Relaxed point defects in ZrSnO4 (P2/c)

Each is one defect in a periodic cell, named by the atoms that it adds and removes. Nearby atoms may have rearranged, and its site needn't be the most stable one. Unless it was free, the lattice is the bulk crystal's, which may come from another functional.

O in place of one Zr atom (O65Sn16Zr15, charge -6), loosely relaxed in r2SCAN:
96
Lattice="9.75 -5.7331 -0.1012 -9.75 -5.7331 0.1012 0.2043 -5.7331 -10.489" pbc="T T T"
O 3.867 -11.774 -10.484
O -0.946 -12.071 -10.172
O -1.162 -14.976 -10.118
O -5.824 -9.283 -10.05
O -1.121 -9.202 -10.097
O 3.737 -9.161 -10.055
O -0.882 -6.389 -10.091
O -5.729 -12.119 -10.009
Sn 4.973 -10.586 -9.295
Sn 0.205 -10.498 -9.262
Sn 0.155 -16.218 -9.198
Zr -2.292 -13.351 -9.228
Zr -2.255 -7.605 -9.154
Zr 2.607 -7.56 -9.193
Sn -4.656 -10.513 -9.094
O 1.716 -11.814 -8.854
O 6.266 -9.278 -8.484
O 6.126 -12.113 -8.362
O -3.317 -9.241 -8.271
O 1.439 -9.143 -8.331
O 1.232 -6.357 -8.282
O 1.308 -15.002 -8.197
O -3.606 -12.112 -8.214
O -1.38 -13.951 -7.614
O -0.957 -10.75 -7.606
O -5.84 -10.939 -7.457
O 3.65 -8.019 -7.473
O -1.033 -5.218 -7.524
O 1.805 -11.656 -7.419
O 4.147 -10.729 -7.436
O -1.163 -7.971 -7.426
O -5.892 -8.078 -7.285
Zr 7.357 -9.675 -6.756
Zr 2.463 -9.788 -6.63
Zr -7.131 -9.447 -6.641
Sn 4.971 -6.755 -6.643
Sn 0.174 -6.686 -6.574
Zr -2.211 -9.652 -6.522
Sn -4.751 -6.704 -6.52
Sn 0.118 -12.591 -6.44
O 6.294 -8.038 -5.785
O -3.649 -10.897 -5.675
O -3.379 -7.992 -5.687
O 1.425 -8.029 -5.723
O 1.27 -5.164 -5.665
O -3.6 -5.234 -5.477
O 1.241 -10.81 -5.351
O -8.181 -8.157 -5.395
O 3.65 -9.257 -4.883
O 3.921 -6.431 -4.918
O -0.966 -6.338 -4.89
O -1.218 -3.492 -4.871
O -1.2 -9.159 -4.777
O -5.869 -6.375 -4.785
O -6.037 -9.251 -4.719
O -1.209 -11.901 -4.537
Sn -4.754 -10.545 -3.972
Sn 4.892 -10.529 -3.958
Zr 2.51 -7.661 -3.997
Zr 7.399 -7.642 -4.043
Zr -2.371 -7.501 -3.97
Sn 0.156 -4.747 -3.998
Sn 0.071 -10.465 -3.805
Zr -7.179 -7.64 -3.786
O 6.228 -9.252 -3.102
O -3.446 -9.239 -3.124
O 1.164 -6.371 -3.081
O 6.068 -6.365 -3.075
O 1.139 -12.157 -2.965
O 1.425 -9.202 -3.043
O 1.433 -3.544 -3.001
O -3.75 -6.368 -2.935
O -1.113 -5.152 -2.371
O 3.862 -5.145 -2.43
O 3.635 -8.005 -2.276
O -1.331 -7.966 -2.235
O -5.986 -5.155 -2.168
O -1.279 -2.28 -2.174
O -0.971 -10.808 -2.069
O -6.109 -8.077 -2.049
Sn 0.013 -6.709 -1.372
Sn 4.909 -6.711 -1.402
Zr -2.452 -9.61 -1.349
Zr 2.574 -4.056 -1.276
Zr -2.401 -3.934 -1.311
Sn 0.067 -1.017 -1.277
Sn -4.898 -6.677 -1.249
Zr 2.445 -9.428 -1.124
O 1.202 -8.04 -0.58
O 0.942 -5.024 -0.615
O -3.591 -8.024 -0.482
O 6.232 -7.999 -0.531
O 6.067 -5.16 -0.474
O 1.362 -2.308 -0.438
O 1.175 -10.93 -0.326
O -3.711 -5.177 -0.327

O in place of one Zr atom (O65Sn16Zr15, charge +3, atomic moments summing to 0.8 μB), loosely relaxed in r2SCAN:
96
Lattice="9.75 -5.7331 -0.1012 -9.75 -5.7331 0.1012 0.2043 -5.7331 -10.489" pbc="T T T"
O -0.962 -6.38 -10.159
O -1.215 -15.003 -10.056
O -5.751 -12.092 -10.078
O -0.787 -12.086 -10.064
O 3.719 -9.257 -10.09
O -1.182 -9.177 -10.092
O -5.986 -9.273 -9.868
O 3.222 -12.103 -9.728
Sn 0.182 -10.367 -9.294
Sn 0.076 -16.313 -9.223
Zr -2.204 -13.294 -9.18
Zr 2.6 -7.524 -9.225
Sn -4.634 -10.528 -9.12
Sn 5.091 -10.329 -9.121
Zr -2.293 -7.579 -9.134
O 2.443 -12.766 -9.006
O 5.995 -12.086 -8.397
O 1.252 -14.915 -8.269
O 1.561 -11.946 -8.291
O 1.477 -9.174 -8.325
O 6.431 -9.145 -8.299
O -3.541 -12.07 -8.179
O -3.36 -9.223 -8.235
O 1.274 -6.3 -8.215
O -0.794 -10.906 -7.553
O -1.022 -13.778 -7.467
O 3.939 -10.83 -7.488
O 3.717 -7.994 -7.502
O -1.044 -5.227 -7.525
O -5.813 -10.892 -7.441
O -1.16 -8.034 -7.445
O -5.998 -8.062 -7.277
Zr 2.546 -9.564 -6.566
Zr 7.511 -9.641 -6.586
Sn 5.039 -6.729 -6.612
Sn 0.145 -12.441 -6.515
Zr -7.193 -9.736 -6.497
Zr -2.243 -9.681 -6.527
Sn -4.682 -6.676 -6.485
Sn 0.111 -6.732 -6.547
O 1.564 -13.688 -5.835
O 6.377 -7.988 -5.766
O 6.115 -10.85 -5.681
O -3.391 -8.017 -5.685
O -3.649 -10.867 -5.595
O 1.254 -10.886 -5.62
O 1.445 -7.976 -5.648
O 1.18 -5.128 -5.645
O -1.008 -12.008 -4.898
O 3.898 -6.365 -4.909
O -1.036 -6.302 -4.879
O -6.159 -9.258 -4.765
O -1.194 -9.198 -4.797
O 3.619 -9.21 -4.813
O -5.833 -6.356 -4.816
O -1.159 -3.418 -4.801
Sn 4.948 -10.489 -3.981
Zr 7.432 -7.541 -4.032
Sn -4.801 -10.492 -3.92
Sn 0.106 -10.472 -3.903
Zr -7.211 -7.55 -3.875
Zr -2.372 -7.568 -3.928
Zr 2.541 -7.561 -3.899
Sn 0.083 -4.766 -3.938
O 6.233 -9.147 -3.155
O 6.122 -6.252 -3.073
O 1.405 -3.462 -3.121
O 1.151 -12.093 -3.041
O -3.54 -9.187 -3.036
O 1.424 -9.212 -2.97
O -3.683 -6.296 -2.957
O 1.132 -6.339 -3.037
O 3.795 -5.213 -2.299
O -1.075 -5.119 -2.256
O -1.047 -10.858 -2.231
O -6.134 -8 -2.156
O -1.362 -8.009 -2.167
O -5.921 -5.148 -2.188
O -1.291 -2.259 -2.194
O 3.606 -7.992 -2.134
Sn 4.997 -6.741 -1.487
Sn -0.032 -6.686 -1.368
Zr 2.485 -3.863 -1.391
Zr -2.462 -9.655 -1.319
Sn -4.814 -6.715 -1.278
Zr -2.455 -3.89 -1.342
Sn 0.03 -0.99 -1.335
Zr 2.58 -9.69 -1.152
O 1.141 -8.195 -0.751
O 6.165 -8.008 -0.493
O 1.118 -5.131 -0.453
O 1.328 -2.295 -0.458
O -3.549 -8.023 -0.375
O 5.789 -5.179 -0.387
O 1.136 -10.965 -0.322
O -3.705 -5.174 -0.325

O in place of one Zr atom (O65Sn16Zr15, charge +1, atomic moments summing to 0.8 μB), loosely relaxed in r2SCAN:
96
Lattice="9.75 -5.7331 -0.1012 -9.75 -5.7331 0.1012 0.2043 -5.7331 -10.489" pbc="T T T"
O -1.221 -14.997 -10.05
O -5.738 -12.102 -10.075
O -0.797 -12.099 -10.068
O -1.139 -9.179 -10.083
O 3.719 -9.235 -10.088
O -0.96 -6.342 -10.146
O -5.859 -9.26 -10.012
O 3.392 -12.043 -9.771
Sn 0.221 -10.412 -9.294
Sn 0.124 -16.266 -9.199
Zr -2.234 -13.294 -9.182
Zr 2.606 -7.515 -9.216
Sn -4.643 -10.52 -9.112
Sn 5.038 -10.383 -9.118
Zr -2.27 -7.573 -9.123
O 2.582 -12.757 -8.998
O 6.035 -12.084 -8.367
O 1.33 -15.005 -8.286
O 1.626 -11.966 -8.321
O -3.299 -9.255 -8.261
O 1.501 -9.2 -8.332
O 6.388 -9.161 -8.33
O -3.555 -12.065 -8.171
O 1.227 -6.37 -8.229
O -0.774 -10.903 -7.553
O -5.845 -10.921 -7.468
O 3.696 -7.992 -7.489
O -1.051 -5.207 -7.511
O -1.147 -13.71 -7.436
O 3.984 -10.798 -7.419
O -1.163 -8.033 -7.421
O -5.906 -8.098 -7.19
Zr -7.296 -9.664 -6.648
Zr 2.548 -9.58 -6.566
Zr 7.486 -9.607 -6.619
Sn 5.001 -6.706 -6.611
Sn 0.137 -12.457 -6.525
Zr -2.246 -9.689 -6.532
Sn -4.674 -6.657 -6.463
Sn 0.104 -6.72 -6.54
O 1.444 -13.725 -5.744
O 6.137 -10.841 -5.65
O -3.384 -8.013 -5.683
O 1.432 -7.988 -5.658
O 6.325 -7.977 -5.744
O 1.191 -5.143 -5.65
O -3.667 -10.852 -5.597
O 1.246 -10.892 -5.624
O -1.033 -12.003 -4.899
O 3.895 -6.378 -4.882
O -1.032 -6.318 -4.863
O -6.129 -9.213 -4.819
O -1.2 -9.207 -4.791
O 3.614 -9.211 -4.807
O -5.829 -6.334 -4.788
O -1.197 -3.427 -4.8
Sn 4.953 -10.478 -3.969
Zr 7.408 -7.539 -4.031
Sn 0.083 -4.753 -3.958
Sn -4.835 -10.475 -3.929
Sn 0.109 -10.486 -3.904
Zr -7.213 -7.578 -3.915
Zr -2.372 -7.58 -3.921
Zr 2.515 -7.57 -3.911
O 6.231 -9.148 -3.125
O 6.101 -6.252 -3.061
O 1.407 -3.477 -3.115
O 1.147 -12.106 -3.04
O -3.538 -9.201 -3.029
O 1.402 -9.207 -2.984
O -3.686 -6.31 -2.958
O 1.115 -6.338 -3.046
O 3.783 -5.197 -2.293
O -1.088 -5.108 -2.271
O -1.043 -10.844 -2.222
O -6.144 -7.996 -2.157
O -1.374 -8.004 -2.157
O 3.596 -7.991 -2.163
O -5.912 -5.148 -2.182
O -1.292 -2.243 -2.192
Sn 4.963 -6.745 -1.467
Sn -0.042 -6.674 -1.374
Zr 2.475 -3.856 -1.381
Zr -2.472 -9.67 -1.3
Sn -4.82 -6.717 -1.28
Zr -2.439 -3.881 -1.312
Sn 0.033 -0.982 -1.322
Zr 2.58 -9.686 -1.152
O 1.122 -8.2 -0.769
O 6.192 -7.986 -0.492
O 1.09 -5.119 -0.491
O 1.326 -2.289 -0.451
O -3.563 -8.038 -0.391
O 5.77 -5.188 -0.382
O -3.673 -5.198 -0.315
O -8.597 -5.244 -0.221

O in place of one Zr atom (O65Sn16Zr15, charge -1, atomic moments summing to 0.9 μB), loosely relaxed in r2SCAN:
96
Lattice="9.75 -5.7331 -0.1012 -9.75 -5.7331 0.1012 0.2043 -5.7331 -10.489" pbc="T T T"
O 3.845 -11.689 -10.417
O -1.176 -14.98 -10.061
O -1.173 -9.193 -10.06
O 3.791 -9.087 -10.073
O -0.9 -6.386 -10.127
O -5.734 -12.084 -10.029
O -0.842 -12.103 -10.023
O -5.845 -9.226 -10.005
Sn 5.031 -10.478 -9.261
Sn 0.157 -10.438 -9.26
Zr 2.598 -7.515 -9.254
Sn 0.133 -16.274 -9.206
Zr -2.266 -13.347 -9.182
Zr -2.283 -7.565 -9.166
Sn -4.651 -10.507 -9.137
O 2.631 -12.959 -8.549
O 6.028 -12.134 -8.358
O 1.504 -9.267 -8.359
O 6.375 -9.235 -8.365
O -3.331 -9.241 -8.261
O 1.285 -15.05 -8.186
O -3.574 -12.076 -8.191
O 1.232 -6.372 -8.211
O 1.659 -12.111 -8.065
O 3.416 -13.491 -7.524
O -0.793 -10.925 -7.51
O 3.995 -10.763 -7.489
O 3.653 -7.958 -7.491
O -1.062 -5.219 -7.508
O -1.175 -13.725 -7.408
O -5.817 -10.826 -7.447
O -1.171 -8.038 -7.437
Zr -7.328 -9.712 -6.568
Zr -2.253 -9.672 -6.552
Zr 2.555 -9.604 -6.589
Zr 7.457 -9.621 -6.616
Sn 4.986 -6.707 -6.635
Sn 0.117 -12.504 -6.464
Sn 0.091 -6.73 -6.542
Sn -4.719 -6.601 -6.482
O 6.32 -7.978 -5.761
O -3.454 -7.992 -5.717
O 1.417 -8.01 -5.703
O -3.642 -10.871 -5.621
O 1.217 -10.895 -5.643
O 6.111 -10.843 -5.628
O 1.183 -5.178 -5.605
O -8.348 -8.057 -5.549
O -1.043 -12.032 -4.853
O -6.088 -9.183 -4.866
O 3.656 -9.201 -4.88
O 3.87 -6.356 -4.945
O -1.026 -6.335 -4.854
O -1.224 -9.215 -4.815
O -5.891 -6.35 -4.823
O -1.21 -3.475 -4.786
Sn -4.813 -10.485 -3.973
Zr 7.362 -7.556 -4.005
Sn 0.124 -10.487 -3.922
Sn 4.891 -10.49 -3.942
Zr -2.391 -7.569 -3.93
Zr 2.498 -7.605 -3.931
Sn 0.088 -4.768 -3.892
Zr -7.205 -7.66 -3.822
O 1.143 -12.14 -3.061
O -3.495 -9.219 -3.086
O 1.445 -9.231 -3.116
O 6.245 -9.198 -3.139
O 6.051 -6.31 -3.063
O 1.142 -6.352 -3.009
O -3.729 -6.337 -2.975
O 1.449 -3.541 -3.036
O 3.829 -5.116 -2.417
O -1.007 -10.849 -2.228
O -1.337 -7.966 -2.203
O 3.621 -7.969 -2.245
O -5.953 -5.14 -2.165
O -1.082 -5.142 -2.221
O -1.282 -2.252 -2.191
O -6.128 -8.038 -2.109
Sn 4.883 -6.666 -1.367
Zr -2.417 -9.631 -1.342
Sn -4.87 -6.684 -1.269
Sn 0.015 -6.731 -1.301
Zr -2.439 -3.881 -1.316
Sn 0.069 -0.996 -1.331
Zr 2.566 -4.025 -1.246
Zr 2.46 -9.452 -1.11
O 1.197 -8.083 -0.55
O 6.208 -7.963 -0.519
O 1.341 -2.317 -0.461
O -3.535 -7.983 -0.427
O 1.035 -5.102 -0.423
O 6.045 -5.123 -0.436
O -3.689 -5.175 -0.335
O -8.584 -5.237 -0.223

O in place of one Zr atom (O65Sn16Zr15, charge -3, atomic moments summing to 0.9 μB), loosely relaxed in r2SCAN:
96
Lattice="9.75 -5.7331 -0.1012 -9.75 -5.7331 0.1012 0.2043 -5.7331 -10.489" pbc="T T T"
O 3.823 -11.624 -10.496
O -1.221 -14.986 -10.078
O -5.752 -12.061 -10.072
O -0.911 -6.425 -10.141
O -0.867 -12.119 -10.049
O -1.162 -9.254 -10.049
O -5.83 -9.242 -10.022
O 3.794 -9.074 -10.041
Sn 5.023 -10.511 -9.277
Sn 0.065 -16.296 -9.231
Zr -2.282 -13.336 -9.202
Sn 0.191 -10.515 -9.167
Zr -2.288 -7.624 -9.172
Zr 2.597 -7.481 -9.223
Sn -4.657 -10.531 -9.129
O 6.069 -12.122 -8.382
O 6.365 -9.245 -8.377
O 1.421 -9.081 -8.391
O 3.209 -13.54 -8.297
O -3.356 -9.246 -8.258
O 1.193 -6.34 -8.256
O 1.131 -15.041 -8.203
O -3.649 -12.13 -8.213
O 1.39 -11.643 -7.963
O -5.898 -10.893 -7.489
O -1.038 -10.844 -7.485
O 4.021 -10.807 -7.492
O 3.629 -8.006 -7.488
O -1.101 -5.212 -7.503
O -1.208 -13.669 -7.417
O -1.199 -7.991 -7.422
O -5.723 -8.123 -7.133
Zr 2.433 -9.749 -6.728
Zr -7.333 -9.556 -6.691
Sn 0.143 -12.385 -6.568
Zr 7.486 -9.558 -6.639
Sn 0.11 -6.692 -6.565
Sn 4.936 -6.732 -6.632
Zr -2.287 -9.605 -6.492
Sn -4.612 -6.533 -6.45
O 1.464 -13.683 -5.739
O -3.71 -10.845 -5.654
O 1.387 -8.024 -5.744
O 6.314 -7.953 -5.749
O 1.207 -5.116 -5.672
O 6.148 -10.773 -5.603
O -3.385 -7.919 -5.642
O 1.186 -10.835 -5.531
O -1.033 -12.053 -4.873
O 3.591 -9.262 -4.942
O 3.878 -6.409 -4.917
O -0.988 -6.329 -4.857
O -6.171 -9.246 -4.79
O -5.844 -6.364 -4.801
O -1.186 -3.468 -4.79
O -1.233 -9.212 -4.748
Sn -4.831 -10.493 -3.977
Zr 2.484 -7.68 -4.003
Zr 7.389 -7.559 -4.009
Sn 0.098 -10.503 -3.876
Sn 4.864 -10.461 -3.948
Zr -2.347 -7.519 -3.881
Sn 0.137 -4.771 -3.927
Zr -7.195 -7.681 -3.843
O 1.136 -12.16 -3.05
O -3.504 -9.202 -3.096
O 1.419 -9.241 -3.072
O 6.249 -9.198 -3.14
O 6.066 -6.304 -3.076
O 1.162 -6.373 -3.04
O -3.722 -6.305 -2.961
O 1.433 -3.53 -3.023
O 3.838 -5.108 -2.429
O 3.621 -7.986 -2.278
O -1.087 -5.171 -2.274
O -1.043 -10.886 -2.212
O -1.312 -7.978 -2.169
O -5.963 -5.113 -2.163
O -1.276 -2.275 -2.181
O -6.122 -8.035 -2.113
Zr -2.454 -9.639 -1.359
Sn 4.866 -6.671 -1.391
Sn -4.885 -6.674 -1.288
Sn 0.047 -6.707 -1.301
Zr -2.418 -3.909 -1.315
Sn 0.084 -1.023 -1.329
Zr 2.586 -4.04 -1.215
Zr 2.443 -9.446 -1.121
O 1.229 -8.054 -0.539
O 6.2 -7.98 -0.54
O 1.387 -2.293 -0.467
O 1.122 -10.938 -0.351
O -3.562 -7.986 -0.448
O 0.997 -5.055 -0.445
O 6.061 -5.143 -0.449
O -3.687 -5.185 -0.329

O in place of one Zr atom (O65Sn16Zr15, charge -5, atomic moments summing to 0.8 μB), loosely relaxed in r2SCAN:
96
Lattice="9.75 -5.7331 -0.1012 -9.75 -5.7331 0.1012 0.2043 -5.7331 -10.489" pbc="T T T"
O 3.846 -11.657 -10.52
O -0.952 -12.068 -10.165
O -1.166 -14.972 -10.086
O -1.134 -9.217 -10.083
O -0.884 -6.4 -10.099
O -5.743 -12.091 -10.02
O -5.819 -9.256 -10.04
O 3.791 -9.11 -10.043
Sn 0.206 -10.501 -9.267
Sn 5.013 -10.544 -9.276
Sn 0.15 -16.241 -9.209
Zr -2.25 -13.347 -9.182
Zr -2.265 -7.604 -9.166
Zr 2.62 -7.549 -9.187
Sn -4.663 -10.511 -9.096
O 1.646 -11.879 -8.866
O 6.097 -12.133 -8.384
O 6.347 -9.27 -8.424
O -3.297 -9.265 -8.27
O 1.453 -9.172 -8.338
O 1.22 -6.369 -8.281
O 1.313 -15.016 -8.235
O -3.607 -12.119 -8.216
O -1.278 -13.798 -7.473
O -5.858 -10.943 -7.46
O -0.902 -10.85 -7.538
O 4.116 -10.745 -7.462
O 3.654 -8.031 -7.463
O -1.034 -5.201 -7.518
O 1.777 -11.724 -7.429
O -1.157 -7.993 -7.428
O -5.901 -8.084 -7.274
Zr 7.416 -9.656 -6.68
Zr -7.158 -9.443 -6.666
Zr 2.467 -9.792 -6.64
Sn 4.974 -6.755 -6.643
Sn 0.169 -6.691 -6.57
Zr -2.215 -9.644 -6.522
Sn -4.759 -6.706 -6.523
Sn 0.109 -12.503 -6.423
O 6.304 -8.022 -5.761
O -3.653 -10.88 -5.674
O -3.376 -7.987 -5.685
O 1.424 -8.042 -5.73
O 1.262 -5.158 -5.667
O 6.134 -10.932 -5.614
O 1.187 -10.832 -5.401
O -8.293 -8.103 -5.44
O 3.633 -9.27 -4.895
O 3.927 -6.431 -4.917
O -0.982 -6.332 -4.897
O -1.216 -9.191 -4.762
O -5.888 -6.375 -4.794
O -1.201 -3.486 -4.833
O -1.119 -11.987 -4.72
O -6.086 -9.244 -4.736
Sn -4.769 -10.523 -3.984
Sn 4.884 -10.535 -3.964
Zr 2.51 -7.664 -3.998
Zr 7.384 -7.633 -4.016
Zr -2.369 -7.511 -3.955
Sn 0.169 -4.759 -3.981
Sn 0.073 -10.479 -3.804
Zr -7.196 -7.674 -3.796
O 6.238 -9.252 -3.123
O -3.468 -9.226 -3.104
O 1.439 -9.225 -3.059
O 1.156 -6.389 -3.084
O 6.083 -6.343 -3.081
O 1.128 -12.167 -2.985
O 1.451 -3.556 -2.998
O -3.747 -6.362 -2.945
O 3.861 -5.141 -2.45
O -1.115 -5.168 -2.366
O 3.637 -7.994 -2.272
O -1.322 -7.978 -2.228
O -5.976 -5.148 -2.165
O -1.278 -2.286 -2.176
O -1.018 -10.855 -2.121
O -6.113 -8.069 -2.06
Sn 0.018 -6.71 -1.364
Sn 4.9 -6.687 -1.398
Zr -2.45 -9.603 -1.34
Zr -2.403 -3.949 -1.313
Sn 0.075 -1.035 -1.279
Sn -4.892 -6.682 -1.247
Zr 2.606 -4.069 -1.234
Zr 2.454 -9.432 -1.12
O 1.197 -8.052 -0.59
O 0.942 -5.019 -0.616
O 6.226 -7.989 -0.539
O 6.078 -5.157 -0.457
O -3.566 -8.001 -0.442
O 1.375 -2.316 -0.428
O 1.156 -10.934 -0.35
O -3.721 -5.165 -0.334

O in place of one Sn atom (O65Sn15Zr16, charge +2, atomic moments summing to 1.6 μB), loosely relaxed in r2SCAN:
96
Lattice="9.75 -5.7331 -0.1012 -9.75 -5.7331 0.1012 0.2043 -5.7331 -10.489" pbc="T T T"
O 4.009 -12.004 -10.209
O -0.925 -6.347 -10.2
O -5.742 -12.068 -10.051
O -0.901 -12.053 -10.132
O 3.758 -9.175 -10.102
O -1.121 -9.2 -10.021
O -0.717 -14.817 -9.891
O -6.078 -9.167 -9.935
Zr 2.622 -13.129 -9.321
Zr 2.544 -7.516 -9.257
O 0.17 -15.562 -9.188
Sn 0.179 -10.493 -9.18
Sn 5.081 -10.437 -9.237
Sn -4.729 -10.442 -9.122
Zr -2.2 -7.528 -9.077
Zr -2.266 -13.128 -9.04
O 1.049 -14.826 -8.489
O 6.43 -9.165 -8.422
O 6.096 -12.068 -8.305
O -3.407 -9.175 -8.256
O 1.481 -9.212 -8.332
O 1.253 -12.062 -8.232
O 1.243 -6.374 -8.191
O -3.648 -12 -8.145
O 3.909 -10.865 -7.576
O -1.036 -10.964 -7.543
O -5.897 -10.841 -7.454
O 3.655 -7.973 -7.509
O -1.247 -5.447 -7.521
O -1.18 -13.758 -7.384
O -1.163 -8.091 -7.379
O -6.198 -7.991 -7.439
Zr 2.557 -9.621 -6.606
Zr 7.377 -9.616 -6.625
Sn 0.134 -6.758 -6.55
Sn 4.928 -6.707 -6.603
Sn 0.127 -12.433 -6.534
Zr -2.343 -9.688 -6.54
Sn -4.807 -6.735 -6.535
Zr -7.193 -9.626 -6.433
O 6.264 -8.008 -5.77
O 1.44 -13.736 -5.71
O 6.059 -10.887 -5.698
O -3.482 -8.014 -5.654
O 1.446 -8.009 -5.664
O 1.115 -5.088 -5.706
O -3.704 -10.894 -5.573
O 1.182 -10.843 -5.648
O 3.648 -9.234 -4.85
O -1.009 -6.364 -4.859
O 3.825 -6.334 -4.912
O -1.017 -12.076 -4.845
O -6.121 -9.264 -4.783
O -1.27 -9.245 -4.789
O -5.895 -6.374 -4.821
O -1.255 -3.502 -4.82
Sn 4.953 -10.532 -3.984
Zr 7.374 -7.614 -4.036
Sn -4.798 -10.532 -3.881
Sn 0.082 -10.5 -3.935
Zr -2.368 -7.589 -3.948
Zr 2.528 -7.613 -3.935
Sn 0.07 -4.77 -3.943
Zr -7.23 -7.59 -3.825
O 1.405 -9.233 -3.051
O 6.257 -9.234 -3.115
O 6.076 -6.338 -3.06
O 1.417 -3.508 -3.082
O 1.166 -12.091 -3.023
O -3.475 -9.262 -2.984
O 1.17 -6.339 -3.027
O -3.703 -6.375 -2.946
O 3.852 -5.159 -2.293
O -0.968 -10.824 -2.174
O -1.285 -7.999 -2.168
O 3.641 -8.005 -2.202
O -5.908 -5.153 -2.173
O -1.032 -5.108 -2.228
O -1.291 -2.272 -2.204
O -6.12 -8.01 -2.117
Zr 2.525 -9.614 -1.35
Sn 4.973 -6.704 -1.368
Zr -2.398 -9.62 -1.332
Sn 0.023 -6.695 -1.339
Zr -2.399 -3.888 -1.261
Zr 2.494 -3.946 -1.328
Sn 0.031 -1.024 -1.337
Sn -4.795 -6.734 -1.231
O 1.332 -8.02 -0.49
O 6.259 -7.96 -0.459
O 1.312 -2.346 -0.487
O 6.048 -5.102 -0.419
O -3.4 -7.985 -0.332
O -8.369 -5.43 -0.271
O 1.186 -5.227 -0.331
O -3.759 -5.125 -0.296

O in place of one Sn atom (O65Sn15Zr16, charge -2, atomic moments summing to 1.7 μB), loosely relaxed in r2SCAN:
96
Lattice="9.75 -5.7331 -0.1012 -9.75 -5.7331 0.1012 0.2043 -5.7331 -10.489" pbc="T T T"
O 3.959 -12.02 -10.174
O -1.007 -6.447 -10.25
O -0.88 -12.137 -10.076
O 3.761 -9.178 -10.081
O -0.964 -14.981 -10.046
O -5.691 -12.072 -10.009
O -5.98 -9.174 -9.994
O -1.146 -9.238 -10.028
O -0.249 -15.829 -9.455
Zr 2.59 -13.326 -9.162
Sn 0.182 -10.484 -9.18
Sn 5.038 -10.476 -9.226
Zr 2.525 -7.433 -9.219
Zr -2.343 -13.183 -9.089
Sn -4.691 -10.443 -9.127
Zr -2.188 -7.49 -9.122
O 6.414 -9.185 -8.441
O 1.555 -14.775 -8.261
O 6.108 -12.047 -8.321
O -3.378 -9.194 -8.252
O 1.478 -9.177 -8.343
O 1.282 -11.999 -8.238
O -3.601 -12 -8.138
O 1.392 -6.337 -8.106
O -1.184 -13.714 -7.458
O -0.992 -10.895 -7.516
O 3.932 -10.82 -7.512
O 3.7 -7.977 -7.497
O -5.808 -10.835 -7.435
O -6.007 -7.958 -7.352
O -1.145 -8.042 -7.4
O -1.158 -5.291 -7.32
Zr 7.475 -9.653 -6.668
Sn 0.136 -12.438 -6.577
Zr -7.271 -9.638 -6.574
Zr 2.549 -9.567 -6.62
Sn 0.138 -6.652 -6.59
Sn 4.955 -6.69 -6.594
Zr -2.312 -9.629 -6.538
Sn -4.737 -6.673 -6.497
O 1.422 -13.706 -5.685
O 6.086 -10.853 -5.656
O 1.189 -10.831 -5.676
O 1.418 -7.981 -5.681
O 6.282 -7.954 -5.743
O -3.696 -10.849 -5.567
O -3.41 -7.965 -5.647
O 1.189 -5.1 -5.588
O -1.038 -12.063 -4.906
O 3.625 -9.22 -4.851
O 3.836 -6.356 -4.899
O -6.131 -9.216 -4.758
O -1.258 -9.232 -4.769
O -0.952 -6.376 -4.788
O -5.876 -6.346 -4.785
O -1.244 -3.482 -4.791
Sn 0.091 -10.523 -3.961
Sn 4.937 -10.495 -3.976
Zr 7.375 -7.572 -4.034
Sn -4.865 -10.517 -3.905
Zr -7.225 -7.622 -3.861
Zr 2.485 -7.609 -3.935
Zr -2.334 -7.539 -3.932
Sn 0.076 -4.754 -3.906
O 1.108 -12.141 -3.098
O -3.544 -9.211 -3.06
O 1.385 -9.242 -3.076
O 6.252 -9.2 -3.127
O 1.157 -6.347 -2.982
O 6.067 -6.284 -3.026
O 1.405 -3.501 -3.041
O -3.7 -6.35 -2.945
O -1.044 -10.839 -2.259
O 3.616 -7.975 -2.252
O 3.822 -5.12 -2.281
O -5.889 -5.118 -2.159
O -1.074 -5.135 -2.216
O -1.279 -2.257 -2.208
O -6.145 -7.981 -2.092
O -1.312 -8.021 -2.144
Zr -2.511 -9.688 -1.447
Zr 2.423 -9.663 -1.286
Sn 0.014 -6.711 -1.307
Sn 4.892 -6.708 -1.345
Zr 2.475 -3.896 -1.275
Zr -2.412 -3.835 -1.273
Sn 0.042 -0.961 -1.304
Sn -4.824 -6.701 -1.239
O 1.325 -7.997 -0.465
O 6.192 -7.998 -0.479
O -3.456 -8.011 -0.397
O -8.429 -5.331 -0.442
O 1.093 -5.144 -0.381
O 5.992 -5.1 -0.431
O 1.304 -2.318 -0.448
O -3.699 -5.161 -0.291
